Relaxed structures: Ca3Ag2Zn2P4

In Ca3Ag2Zn2P4, every Ca atom was replaced by Cd or Pb. Each began in the structure of Ca3Ag2Zn2P4, and the atoms and the lattice relaxed within its symmetry.

Ca3Ag2Zn2P4 (P-3m1), relaxed in PBEsol (VASP):
{"group": "P-3m1", "cell": {"a": 4.177, "c": 14.319}, "sites": [["Ag", "2d", "1/3", "2/3", 0.1384], ["Ca", "1a", 0, 0, 0], ["Ca", "2c", 0, 0, 0.273], ["P", "2d", "1/3", "2/3", 0.391], ["P", "2d", "1/3", "2/3", 0.8652], ["Zn", "2d", "1/3", "2/3", 0.5631]]}

Cd3Ag2Zn2P4 (P-3m1), unstable to distortion according to a learned potential, relaxed in PBEsol (VASP):
{"group": "P-3m1", "cell": {"a": 4.085, "c": 14.196}, "sites": [["Ag", "2d", "1/3", "2/3", 0.1647], ["Cd", "1a", 0, 0, 0], ["Cd", "2c", 0, 0, 0.2736], ["P", "2d", "1/3", "2/3", 0.3866], ["P", "2d", "1/3", "2/3", 0.8825], ["Zn", "2d", "1/3", "2/3", 0.5631]]}

Pb3Ag2Zn2P4 (P-3m1), relaxed in PBEsol (VASP):
{"group": "P-3m1", "cell": {"a": 4.184, "c": 15.334}, "sites": [["Ag", "2d", "1/3", "2/3", 0.1334], ["P", "2d", "1/3", "2/3", 0.3984], ["P", "2d", "1/3", "2/3", 0.8578], ["Pb", "1a", 0, 0, 0], ["Pb", "2c", 0, 0, 0.2752], ["Zn", "2d", "1/3", "2/3", 0.5596]]}

Pb3Ag2Zn2P4 (P-3m1), held on the lattice of Ca3Ag2Zn2P4, relaxed in r2SCAN (VASP):
{"group": "P-3m1", "cell": {"a": 4.212, "c": 14.511}, "sites": [["Ag", "2d", "1/3", "2/3", 0.1324], ["P", "2d", "1/3", "2/3", 0.3962], ["P", "2d", "1/3", "2/3", 0.8581], ["Pb", "1a", 0, 0, 0], ["Pb", "2c", 0, 0, 0.2741], ["Zn", "2d", "1/3", "2/3", 0.5621]]}

Pb3Ag2Zn2P4 (P-3m1), held on the lattice of Ca3Ag2Zn2P4, relaxed in PBEsol (VASP):
{"group": "P-3m1", "cell": {"a": 4.177, "c": 14.319}, "sites": [["Ag", "2d", "1/3", "2/3", 0.1331], ["P", "2d", "1/3", "2/3", 0.3954], ["P", "2d", "1/3", "2/3", 0.8585], ["Pb", "1a", 0, 0, 0], ["Pb", "2c", 0, 0, 0.274], ["Zn", "2d", "1/3", "2/3", 0.5632]]}
